Relaxed structures from a DFT study of an adlayer of NH on Al/Ru-terminated RuAl(110)

They can include metastable forms and reference structures, such as a clean host or a free molecule. Learned potentials proposed many of the starting structures, and made any amorphous part.

A slab (Al32H14N14Ru32), relaxed in rev-vdW-DF2 with the first 32 atoms held:
92
Lattice="10.3674 0 0 -3.4558 9.7744 0 0 0 22.5" pbc="T T F"
Ru 0.864 1.222 6
Al 3.456 1.222 6
Ru 6.048 1.222 6
Al 8.639 1.222 6
Al 0 3.665 6
Ru 2.592 3.665 6
Al 5.184 3.665 6
Ru 7.776 3.665 6
Ru -0.864 6.109 6
Al 1.728 6.109 6
Ru 4.32 6.109 6
Al 6.912 6.109 6
Al -1.728 8.553 6
Ru 0.864 8.553 6
Al 3.456 8.553 6
Ru 6.048 8.553 6
Al 0 0 8.116
Ru 2.592 0 8.116
Al 5.184 0 8.116
Ru 7.776 0 8.116
Ru -0.864 2.444 8.116
Al 1.728 2.444 8.116
Ru 4.32 2.444 8.116
Al 6.912 2.444 8.116
Al -1.728 4.887 8.116
Ru 0.864 4.887 8.116
Al 3.456 4.887 8.116
Ru 6.048 4.887 8.116
Ru -2.592 7.331 8.116
Al 0 7.331 8.116
Ru 2.592 7.331 8.116
Al 5.184 7.331 8.116
Al 3.442 1.231 10.149
Al 0.013 3.656 10.149
Ru 6.063 1.212 10.215
Al 8.661 1.248 10.177
Al 5.162 3.639 10.177
Ru 7.76 3.676 10.215
Ru -0.879 6.12 10.215
Al 1.71 6.08 10.177
Al 6.906 6.113 10.166
Ru 0.878 8.542 10.215
Al 3.461 8.549 10.166
Al -1.711 8.582 10.177
Ru 0.855 1.209 10.328
Ru 2.601 3.679 10.328
Ru 4.311 6.097 10.284
Ru 6.056 8.565 10.284
Al 8.597 4.917 12.249
Al 1.769 9.745 12.249
Al 1.727 2.444 12.298
Al 6.911 2.444 12.285
Al 0 7.331 12.285
Ru 4.418 2.353 12.359
Ru 9.405 2.534 12.359
Ru 0.746 4.95 12.359
N 4.132 5.844 12.437
N 6.236 8.818 12.437
Ru -0.746 9.712 12.359
Ru 7.767 0.119 12.462
Ru 6.056 4.77 12.463
Ru 2.477 7.3 12.462
Ru -2.478 7.362 12.463
Al 5.183 7.332 12.552
Al 0.318 0.451 13.042
Al 3.137 4.437 13.04
N 6.109 1.161 13.414
N 7.714 3.728 13.414
N -0.943 6.146 13.413
N 0.942 8.515 13.414
N 2.901 1.615 13.544
N 0.555 3.273 13.545
H 4.248 6.008 13.47
H 6.12 8.654 13.47
N 6.458 6.43 13.634
N 3.908 8.233 13.634
N 9.072 1.064 13.797
N 4.749 3.824 13.797
N 2.021 5.754 13.796
N -2.022 8.909 13.797
H 6.109 1.089 14.436
H 7.714 3.8 14.436
H -1.011 6.122 14.436
H 1.01 8.539 14.436
H 3.082 1.487 14.545
H 0.373 3.402 14.546
H 8.671 1.488 14.639
H 5.149 3.4 14.64
H 1.488 5.991 14.639
H 6.715 6.248 14.609
H 3.651 8.415 14.608
H -1.488 8.674 14.64

A slab (Al32H14N14Ru32), relaxed in rev-vdW-DF2 with the first 32 atoms held:
92
Lattice="10.3674 0 0 -3.4558 9.7744 0 0 0 22.5" pbc="T T F"
Ru 0.864 1.222 6
Al 3.456 1.222 6
Ru 6.048 1.222 6
Al 8.639 1.222 6
Al 0 3.665 6
Ru 2.592 3.665 6
Al 5.184 3.665 6
Ru 7.776 3.665 6
Ru -0.864 6.109 6
Al 1.728 6.109 6
Ru 4.32 6.109 6
Al 6.912 6.109 6
Al -1.728 8.553 6
Ru 0.864 8.553 6
Al 3.456 8.553 6
Ru 6.048 8.553 6
Al 0 0 8.116
Ru 2.592 0 8.116
Al 5.184 0 8.116
Ru 7.776 0 8.116
Ru -0.864 2.444 8.116
Al 1.728 2.444 8.116
Ru 4.32 2.444 8.116
Al 6.912 2.444 8.116
Al -1.728 4.887 8.116
Ru 0.864 4.887 8.116
Al 3.456 4.887 8.116
Ru 6.048 4.887 8.116
Ru -2.592 7.331 8.116
Al 0 7.331 8.116
Ru 2.592 7.331 8.116
Al 5.184 7.331 8.116
Ru 0.86 1.217 10.243
Al 3.461 1.24 10.165
Ru 6.045 1.218 10.212
Al 8.626 1.199 10.177
Al 5.167 3.645 10.176
Al 0.016 3.676 10.165
Ru 7.773 3.661 10.216
Ru -0.867 6.105 10.212
Al 1.715 6.087 10.177
Ru 4.316 6.104 10.243
Al 6.917 6.127 10.165
Al -1.745 8.533 10.177
Ru 0.861 8.548 10.215
Al 3.471 8.563 10.165
Ru 2.599 3.676 10.358
Ru 6.055 8.563 10.359
Al 5.189 0.006 12.248
Al -1.723 4.894 12.248
Al 6.891 2.414 12.274
Al -0.02 7.302 12.274
Ru 7.692 0.063 12.401
N 0.786 1.112 12.371
Ru 4.409 2.385 12.4
Ru 9.4 2.476 12.445
Ru 6.113 4.799 12.445
Ru 0.78 4.951 12.401
N 4.243 5.998 12.372
Ru -2.503 7.272 12.4
Ru 2.487 7.363 12.445
Ru -0.798 9.686 12.444
Al 1.851 2.618 12.508
Al 5.308 7.504 12.512
Al 3.256 4.604 12.971
Al 6.712 9.492 12.967
N 6.033 1.2 13.443
H 0.911 1.286 13.399
N 7.775 3.663 13.377
N -0.879 6.088 13.443
H 4.364 6.174 13.4
N 0.863 8.551 13.377
N 2.992 1.566 13.649
N 0.478 3.343 13.651
N 6.449 6.453 13.651
N 3.934 8.23 13.651
N 8.999 0.92 13.781
N 4.781 3.903 13.782
N 2.087 5.808 13.782
N -2.131 8.791 13.781
H 7.795 3.691 14.4
H 0.882 8.579 14.4
H 6.006 1.163 14.468
H -0.905 6.052 14.468
H 3.317 1.421 14.611
H 0.232 3.602 14.612
H 6.775 6.307 14.612
H 3.689 8.489 14.612
H 8.522 1.151 14.658
H 5.158 3.529 14.658
H 1.609 6.039 14.658
H -1.755 8.418 14.657

A slab (Al32H14N14Ru32), relaxed in rev-vdW-DF2 with the first 32 atoms held:
92
Lattice="10.3674 0 0 -3.4558 9.7744 0 0 0 22.5" pbc="T T F"
Ru 0.864 1.222 6
Al 3.456 1.222 6
Ru 6.048 1.222 6
Al 8.639 1.222 6
Al 0 3.665 6
Ru 2.592 3.665 6
Al 5.184 3.665 6
Ru 7.776 3.665 6
Ru -0.864 6.109 6
Al 1.728 6.109 6
Ru 4.32 6.109 6
Al 6.912 6.109 6
Al -1.728 8.553 6
Ru 0.864 8.553 6
Al 3.456 8.553 6
Ru 6.048 8.553 6
Al 0 0 8.116
Ru 2.592 0 8.116
Al 5.184 0 8.116
Ru 7.776 0 8.116
Ru -0.864 2.444 8.116
Al 1.728 2.444 8.116
Ru 4.32 2.444 8.116
Al 6.912 2.444 8.116
Al -1.728 4.887 8.116
Ru 0.864 4.887 8.116
Al 3.456 4.887 8.116
Ru 6.048 4.887 8.116
Ru -2.592 7.331 8.116
Al 0 7.331 8.116
Ru 2.592 7.331 8.116
Al 5.184 7.331 8.116
Al 3.442 1.231 10.148
Al 0.013 3.656 10.149
Ru 6.063 1.212 10.215
Al 8.661 1.249 10.177
Al 5.162 3.639 10.177
Ru 7.76 3.676 10.215
Ru -0.879 6.12 10.215
Al 1.71 6.08 10.177
Al 6.906 6.113 10.166
Ru 0.878 8.542 10.215
Al 3.461 8.549 10.166
Al -1.711 8.582 10.177
Ru 0.855 1.209 10.328
Ru 2.601 3.679 10.328
Ru 4.311 6.097 10.283
Ru 6.056 8.565 10.283
Al 1.77 9.745 12.249
Al 1.729 2.443 12.297
Al 6.911 2.444 12.286
Al 8.598 4.916 12.25
Al 0 7.331 12.286
Ru 4.418 2.353 12.358
Ru 9.404 2.534 12.36
Ru 0.746 4.95 12.359
N 4.133 5.843 12.435
N 6.235 8.817 12.435
Ru -0.746 9.711 12.358
Ru 7.767 0.119 12.462
Ru 6.057 4.769 12.462
Ru 2.477 7.299 12.462
Al 5.183 7.331 12.548
Ru -2.477 7.361 12.462
Al 0.318 0.45 13.037
Al 3.137 4.437 13.038
N 6.109 1.159 13.414
N 7.714 3.727 13.415
N -0.943 6.147 13.415
N 0.943 8.515 13.414
N 2.901 1.613 13.544
N 0.557 3.272 13.543
H 4.251 6.009 13.467
H 6.118 8.652 13.468
N 6.457 6.43 13.634
N 3.909 8.232 13.632
N 9.074 1.062 13.796
N 4.75 3.824 13.795
N 2.022 5.753 13.796
N -2.022 8.909 13.795
H 6.11 1.087 14.436
H 7.713 3.798 14.437
H -1.01 6.124 14.437
H 1.012 8.54 14.436
H 3.083 1.484 14.545
H 0.376 3.399 14.544
H 8.674 1.485 14.64
H 5.149 3.399 14.639
H 1.491 5.989 14.64
H 6.712 6.251 14.61
H 3.655 8.412 14.607
H -1.49 8.675 14.639

A slab (Al32H16N16Ru32), relaxed in rev-vdW-DF2 with the first 32 atoms held:
96
Lattice="10.3674 0 0 -3.4558 9.7744 0 0 0 22.5" pbc="T T F"
Ru 0.864 1.222 6
Al 3.456 1.222 6
Ru 6.048 1.222 6
Al 8.639 1.222 6
Al 0 3.665 6
Ru 2.592 3.665 6
Al 5.184 3.665 6
Ru 7.776 3.665 6
Ru -0.864 6.109 6
Al 1.728 6.109 6
Ru 4.32 6.109 6
Al 6.912 6.109 6
Al -1.728 8.553 6
Ru 0.864 8.553 6
Al 3.456 8.553 6
Ru 6.048 8.553 6
Al 0 0 8.116
Ru 2.592 0 8.116
Al 5.184 0 8.116
Ru 7.776 0 8.116
Ru -0.864 2.444 8.116
Al 1.728 2.444 8.116
Ru 4.32 2.444 8.116
Al 6.912 2.444 8.116
Al -1.728 4.887 8.116
Ru 0.864 4.887 8.116
Al 3.456 4.887 8.116
Ru 6.048 4.887 8.116
Ru -2.592 7.331 8.116
Al 0 7.331 8.116
Ru 2.592 7.331 8.116
Al 5.184 7.331 8.116
Al 3.549 1.156 10.089
Al 8.733 1.156 10.088
Al 0.09 3.602 10.089
Al 5.274 3.601 10.089
Al 1.82 6.043 10.089
Al 7.004 6.043 10.089
Al -1.637 8.488 10.089
Al 3.547 8.488 10.088
Ru 0.921 1.184 10.381
Ru 6.105 1.183 10.381
Ru 2.646 3.625 10.381
Ru 7.83 3.625 10.381
Ru -0.807 6.071 10.381
Ru 4.376 6.071 10.381
Ru 0.92 8.511 10.381
Ru 6.103 8.512 10.381
Ru 2.516 0.054 12.183
Ru 7.698 0.055 12.182
Ru 4.243 2.497 12.183
Ru 9.425 2.498 12.182
Ru 0.786 4.943 12.182
Ru 5.97 4.943 12.184
Ru 2.514 7.386 12.182
Ru 7.698 7.386 12.184
N 4.066 0.791 13.249
N 9.249 0.792 13.246
N 0.606 3.236 13.247
N 2.336 5.679 13.247
N -1.119 8.123 13.25
N 4.065 8.123 13.247
Al 2.044 2.22 13.254
Al 7.228 2.219 13.258
N 5.79 3.236 13.25
Al -1.41 4.663 13.261
Al 3.774 4.662 13.26
N 7.519 5.679 13.251
Al 0.319 7.106 13.264
Al 5.503 7.106 13.264
Al -3.137 9.549 13.26
Al 2.048 9.549 13.264
N 1.58 0.718 14.166
N 6.765 0.717 14.168
H 3.822 0.963 14.231
H 9.007 0.963 14.229
N 3.305 3.159 14.165
N 8.49 3.159 14.167
H 0.367 3.405 14.23
H 5.549 3.406 14.233
N -0.149 5.603 14.17
N 5.033 5.604 14.171
H 2.096 5.848 14.23
H 7.279 5.85 14.233
N 1.58 8.046 14.172
N 6.762 8.049 14.171
H -1.361 8.295 14.232
H 3.824 8.294 14.23
H 2.173 0.301 14.885
H 7.36 0.298 14.885
H 3.895 2.739 14.884
H 9.083 2.738 14.884
H 0.445 5.181 14.885
H 5.626 5.183 14.887
H 2.175 7.625 14.887
H 7.357 7.629 14.887

A slab (Al32H16N16Ru32), relaxed in rev-vdW-DF2 with the first 32 atoms held:
96
Lattice="10.3674 0 0 -3.4558 9.7744 0 0 0 22.5" pbc="T T F"
Ru 0.864 1.222 6
Al 3.456 1.222 6
Ru 6.048 1.222 6
Al 8.639 1.222 6
Al 0 3.665 6
Ru 2.592 3.665 6
Al 5.184 3.665 6
Ru 7.776 3.665 6
Ru -0.864 6.109 6
Al 1.728 6.109 6
Ru 4.32 6.109 6
Al 6.912 6.109 6
Al -1.728 8.553 6
Ru 0.864 8.553 6
Al 3.456 8.553 6
Ru 6.048 8.553 6
Al 0 0 8.116
Ru 2.592 0 8.116
Al 5.184 0 8.116
Ru 7.776 0 8.116
Ru -0.864 2.444 8.116
Al 1.728 2.444 8.116
Ru 4.32 2.444 8.116
Al 6.912 2.444 8.116
Al -1.728 4.887 8.116
Ru 0.864 4.887 8.116
Al 3.456 4.887 8.116
Ru 6.048 4.887 8.116
Ru -2.592 7.331 8.116
Al 0 7.331 8.116
Ru 2.592 7.331 8.116
Al 5.184 7.331 8.116
Ru 0.863 1.22 10.228
Al 3.462 1.218 10.199
Ru 6.049 1.216 10.234
Al 8.645 1.22 10.201
Al 0.009 3.659 10.203
Ru 2.593 3.667 10.228
Al 5.191 3.658 10.201
Ru 7.778 3.669 10.223
Ru -0.866 6.106 10.223
Al 1.732 6.105 10.201
Ru 4.318 6.102 10.213
Al 6.916 6.106 10.204
Al -1.718 8.548 10.202
Al 3.462 8.547 10.199
Ru 0.869 8.553 10.234
Ru 6.053 8.556 10.213
Al 1.775 2.411 12.233
Al 6.952 2.418 12.216
Al -1.683 4.856 12.236
Al 3.5 4.854 12.242
Al 0.037 7.3 12.216
Al 5.215 7.309 12.199
Al -3.411 9.745 12.242
Al 1.763 9.75 12.249
Ru -0.814 2.407 12.722
Ru 4.38 2.404 12.733
Ru 0.915 4.852 12.722
Ru 6.098 4.855 12.716
Ru -2.545 7.294 12.717
Ru 2.614 7.318 12.706
Ru -0.806 9.732 12.733
Ru 4.34 9.759 12.706
N 0.871 1.221 13.328
N 6.069 1.22 13.346
N 2.595 3.659 13.328
N 7.775 3.659 13.318
N -0.859 6.111 13.32
N 4.331 6.114 13.291
N 0.872 8.533 13.345
N 6.046 8.54 13.291
N 3.435 1.236 14.1
N 8.599 1.237 14.091
N -0.033 3.689 14.091
N 5.149 3.698 14.09
N 1.7 6.142 14.09
N 6.881 6.131 14.088
N 3.562 8.477 14.096
N -1.77 8.574 14.09
H 0.963 1.151 14.346
H 2.692 3.597 14.346
H 7.869 3.587 14.336
H -0.759 6.045 14.337
H 4.446 6.198 14.306
H 6.006 8.404 14.307
H 6.221 1.29 14.357
H 0.859 8.366 14.356
H 2.843 8.986 14.64
H 4.13 0.745 14.689
H 9.277 0.716 14.672
H 0.654 3.203 14.692
H 5.836 3.233 14.709
H 7.571 5.643 14.684
H 2.417 5.677 14.672
H -1.103 8.082 14.709
